Relaxed structures: P-3m1 La2O2S(0001) on P-3m1 CaMg2N2(10-11)

7 cells of La2O2S(0001) on 4 of CaMg2N2(10-11), with [1-100] along [2-1-1-3]; the film is strained by −0.1% and −3.6% in the plane and +1.7% along its normal. The learned potential PET-MAD placed the film on the substrate, for up to three pairs of terminations. DFT then relaxed up to 6 Å on each side of the interface, with the rest of the substrate held and the rest of the film rigid, and the same atoms of each slab alone.

The interface (28 Ca, 42 La, 56 Mg, 56 N, 42 O and 21 S atoms), relaxed in r2SCAN+rVV10:
245
Lattice="1.7616 6.768 0 -12.331 6.768 0 0 0 53.76" pbc="T T F"
Mg -3.527 2.345 7.416
Mg -0.004 2.345 7.416
Mg -8.812 9.113 7.416
Mg -5.288 9.113 7.416
N -5.287 3.3 7.951
N -1.764 3.3 7.951
N -10.572 10.068 7.951
N -7.049 10.068 7.951
Ca -7.042 5.347 8.054
Ca -3.519 5.347 8.054
Ca 0.004 5.347 8.054
Ca -8.804 12.115 8.054
N -0.003 0.382 8.387
N -8.811 7.15 8.387
N -5.288 7.15 8.387
N -1.765 7.15 8.387
Mg -1.765 1.321 9.045
Mg -10.573 8.089 9.045
Mg -7.05 8.089 9.045
Mg -3.527 8.089 9.045
Mg -5.285 3.795 10
Mg -1.762 3.795 10
Mg -10.57 10.563 10
Mg -7.046 10.563 10
N -7.046 4.746 10.667
N -3.523 4.746 10.667
N 0 4.746 10.667
N -8.807 11.514 10.667
Ca -8.809 6.635 10.869
Ca -5.285 6.635 10.869
Ca -1.762 6.635 10.869
Ca -10.57 13.403 10.869
N -1.762 1.786 11.081
N -10.57 8.554 11.081
N -7.046 8.554 11.081
N -3.523 8.554 11.081
Mg -3.524 2.745 11.7
Mg 0 2.746 11.7
Mg -8.808 9.514 11.7
Mg -5.285 9.514 11.7
Mg -7.046 5.176 12.746
Mg -3.523 5.176 12.746
Mg 0 5.176 12.746
Mg -8.808 11.944 12.746
N -8.808 6.133 13.403
N -5.285 6.133 13.403
N -1.762 6.133 13.403
N -10.569 12.9 13.403
Ca -1.762 1.266 13.582
Ca -10.569 8.034 13.582
Ca -7.046 8.034 13.582
Ca -3.523 8.034 13.582
N -3.523 3.167 13.761
N 0 3.167 13.761
N -8.808 9.935 13.761
N -5.285 9.935 13.761
Mg -5.285 4.124 14.417
Mg -1.762 4.124 14.417
Mg -10.569 10.892 14.417
Mg -7.046 10.892 14.417
Mg -8.808 6.551 15.47
Mg -5.285 6.551 15.47
Mg -1.762 6.551 15.47
Mg -10.569 13.319 15.47
N -10.569 7.508 16.126
N -7.046 7.508 16.126
N -3.523 7.508 16.126
N 0 7.508 16.126
Ca -3.523 2.642 16.305
Ca 0 2.642 16.305
Ca -8.808 9.409 16.305
Ca -5.285 9.409 16.305
N -5.285 4.543 16.484
N -1.762 4.543 16.484
N -10.569 11.311 16.484
N -7.046 11.311 16.484
Mg -7.046 5.5 17.14
Mg -3.523 5.5 17.14
Mg 0 5.5 17.14
Mg -8.808 12.268 17.14
Mg -1.762 1.159 18.193
Mg -10.569 7.927 18.193
Mg -7.046 7.927 18.193
Mg -3.523 7.927 18.193
N -3.523 2.115 18.85
N 0 2.115 18.85
N -8.808 8.883 18.85
N -5.285 8.884 18.85
Ca -5.285 4.017 19.029
Ca -1.762 4.017 19.029
Ca -10.569 10.785 19.029
Ca -7.046 10.785 19.029
N -10.569 5.918 19.208
N -7.046 5.918 19.208
N -3.523 5.918 19.208
N 0 5.918 19.208
Mg 0 0.107 19.864
Mg -8.808 6.875 19.864
Mg -5.285 6.875 19.864
Mg -1.762 6.875 19.864
Mg -3.546 2.503 20.909
Mg 0.045 2.526 20.91
Mg -5.319 9.299 20.93
Mg -8.782 9.327 20.956
N -1.771 3.467 21.432
N -5.309 3.452 21.558
N -10.543 10.311 21.584
N -7.028 10.285 21.643
Ca -3.574 5.346 21.68
Ca 0.005 5.378 21.68
Ca -7.044 5.419 21.771
Ca -8.786 12.272 21.803
N 0.078 0.567 21.927
N -5.323 7.247 21.945
N -1.786 7.263 21.925
N -8.789 7.324 22.001
Mg -1.725 1.404 22.522
Mg -3.58 8.156 22.578
Mg -7.035 8.25 22.714
Mg -10.533 8.368 22.702
Mg -1.838 3.854 23.418
Mg -5.299 3.812 23.602
Mg -10.623 10.908 23.619
Mg -7.058 10.755 23.702
N -0.101 5.032 24.04
N -3.522 4.697 24.184
Ca -1.758 6.583 24.311
N -6.974 4.773 24.437
N -8.784 11.818 24.37
N -1.694 1.965 24.505
Ca -12.259 7.018 24.609
Ca -5.066 6.394 24.698
Ca -8.632 6.693 24.698
N -3.579 8.482 24.673
N -7.212 8.765 24.821
N -10.755 9.03 24.8
Mg -3.509 2.578 25.117
Mg -0.228 3.312 25.185
Mg -5.319 9.496 25.205
Mg -8.956 9.873 25.249
O -4.436 5.731 27.04
O -8.25 6.456 27.025
O -0.529 4.238 27.062
O -12.023 7.169 27.058
O -1.553 8.568 27.073
O -5.288 9.457 27.179
O -9.067 10.162 27.209
La -6.555 4.926 27.626
La -8.588 12.404 27.648
La -0.01 6.707 27.661
La -3.697 7.854 27.68
La -7.438 8.597 27.665
La -11.229 9.403 27.72
La -2.736 3.973 27.77
S -1.172 2.177 29.644
S -10.758 11.847 29.639
S -4.906 3.268 29.672
S -2.14 6.128 29.655
S -5.911 7.073 29.683
S -9.7 7.943 29.679
S -6.931 10.93 29.666
La -0.556 4.462 31.639
La -4.344 5.448 31.646
La -8.11 6.397 31.634
La -11.887 7.357 31.632
La -1.568 8.35 31.644
La -5.348 9.313 31.63
La -9.114 10.265 31.625
O -2.747 3.799 32.29
O -6.522 4.765 32.29
O -10.296 5.732 32.29
O 0.021 6.699 32.29
O -3.753 7.666 32.29
O -7.528 8.633 32.29
O -11.303 9.6 32.29
O -0.559 4.485 34.092
O -4.334 5.452 34.092
O -8.109 6.419 34.092
O -11.884 7.385 34.092
O -1.566 8.352 34.092
O -5.341 9.319 34.092
O -9.116 10.286 34.092
La -2.744 3.815 34.745
La -6.519 4.782 34.745
La -10.294 5.749 34.745
La 0.024 6.716 34.745
La -3.751 7.683 34.745
La -7.526 8.649 34.745
La -11.301 9.616 34.745
S -1.151 2.207 36.717
S -4.926 3.174 36.717
S -2.158 6.075 36.717
S -5.933 7.041 36.717
S -9.707 8.008 36.717
S -6.939 10.909 36.717
S -10.714 11.876 36.717
La -0.563 4.467 38.687
La -4.338 5.434 38.687
La -8.113 6.401 38.687
La -11.887 7.367 38.687
La -1.569 8.334 38.687
La -5.344 9.301 38.687
La -9.119 10.268 38.687
O -2.747 3.799 39.34
O -6.522 4.765 39.34
O -10.296 5.732 39.34
O 0.021 6.699 39.34
O -3.753 7.666 39.34
O -7.528 8.633 39.34
O -11.303 9.6 39.34
O -0.559 4.485 41.142
O -4.334 5.452 41.142
O -8.109 6.419 41.142
O -11.884 7.385 41.142
O -1.566 8.352 41.142
O -5.341 9.319 41.142
O -9.116 10.286 41.142
La -2.742 3.813 41.791
La -6.517 4.78 41.791
La -10.292 5.747 41.791
La 0.026 6.714 41.791
La -3.749 7.68 41.791
La -7.523 8.647 41.791
La -11.298 9.614 41.791
S -1.147 2.196 43.772
S -4.922 3.163 43.772
S -2.153 6.064 43.772
S -5.928 7.03 43.772
S -9.703 7.997 43.772
S -6.935 10.898 43.772
S -10.71 11.865 43.772
La -0.558 4.453 45.762
La -4.333 5.419 45.762
La -8.108 6.386 45.762
La -11.882 7.353 45.762
La -1.565 8.32 45.762
La -5.339 9.287 45.762
La -9.114 10.254 45.762
O -2.741 3.799 46.362
O -6.516 4.766 46.362
O -10.291 5.733 46.362
O 0.027 6.7 46.362
O -3.748 7.667 46.362
O -7.523 8.634 46.362
O -11.297 9.601 46.362

The strained slab of P-3m1 La2O2S(0001) alone (42 La, 42 O and 21 S atoms), relaxed in r2SCAN+rVV10:
105
Lattice="1.7616 6.768 0 -12.331 6.768 0 0 0 33.6" pbc="T T F"
O -0.555 4.501 7.171
O -4.33 5.468 7.172
O -8.105 6.435 7.171
O -11.88 7.402 7.171
O -1.562 8.369 7.171
O -5.337 9.335 7.172
O -9.111 10.304 7.171
La -2.738 3.845 7.774
La -6.513 4.812 7.774
La -10.288 5.779 7.774
La 0.031 6.747 7.774
La -3.745 7.713 7.774
La -7.519 8.68 7.774
La -11.294 9.647 7.774
S -1.143 2.231 9.746
S -4.918 3.197 9.746
S -2.15 6.098 9.746
S -5.925 7.065 9.746
S -9.7 8.032 9.746
S -6.932 10.932 9.746
S -10.706 11.899 9.746
La -0.556 4.481 11.718
La -4.331 5.448 11.718
La -8.106 6.415 11.718
La -11.88 7.382 11.718
La -1.563 8.349 11.718
La -5.338 9.316 11.718
La -9.113 10.283 11.718
O -2.74 3.81 12.375
O -6.515 4.777 12.375
O -10.29 5.744 12.375
O 0.028 6.711 12.375
O -3.747 7.678 12.375
O -7.522 8.645 12.375
O -11.297 9.611 12.375
O -0.553 4.497 14.176
O -4.328 5.463 14.176
O -8.103 6.43 14.176
O -11.877 7.397 14.176
O -1.56 8.364 14.176
O -5.334 9.331 14.176
O -9.109 10.298 14.176
La -2.738 3.827 14.83
La -6.513 4.794 14.83
La -10.288 5.761 14.83
La 0.03 6.727 14.83
La -3.745 7.694 14.83
La -7.519 8.661 14.83
La -11.294 9.628 14.83
S -1.145 2.219 16.801
S -4.92 3.186 16.801
S -2.151 6.086 16.801
S -5.926 7.053 16.801
S -9.701 8.02 16.801
S -6.933 10.921 16.801
S -10.708 11.887 16.801
La -0.556 4.479 18.772
La -4.331 5.445 18.772
La -8.106 6.412 18.772
La -11.881 7.379 18.772
La -1.563 8.346 18.772
La -5.338 9.313 18.772
La -9.113 10.28 18.772
O -2.74 3.81 19.425
O -6.515 4.777 19.425
O -10.29 5.744 19.425
O 0.028 6.711 19.425
O -3.747 7.678 19.425
O -7.522 8.645 19.425
O -11.297 9.611 19.425
O -0.553 4.497 21.227
O -4.328 5.463 21.227
O -8.103 6.43 21.227
O -11.877 7.397 21.227
O -1.56 8.364 21.227
O -5.334 9.331 21.227
O -9.109 10.298 21.227
La -2.736 3.825 21.876
La -6.511 4.792 21.876
La -10.285 5.758 21.876
La 0.033 6.725 21.876
La -3.742 7.692 21.876
La -7.517 8.659 21.876
La -11.292 9.626 21.876
S -1.141 2.208 23.857
S -4.915 3.175 23.857
S -2.147 6.075 23.857
S -5.922 7.042 23.857
S -9.697 8.009 23.857
S -6.929 10.91 23.857
S -10.703 11.877 23.857
La -0.552 4.464 25.846
La -4.326 5.431 25.846
La -8.101 6.398 25.846
La -11.876 7.365 25.846
La -1.558 8.332 25.846
La -5.333 9.299 25.846
La -9.108 10.265 25.846
O -2.735 3.811 26.447
O -6.51 4.778 26.447
O -10.284 5.745 26.447
O 0.033 6.712 26.447
O -3.741 7.679 26.447
O -7.516 8.645 26.447
O -11.291 9.612 26.447
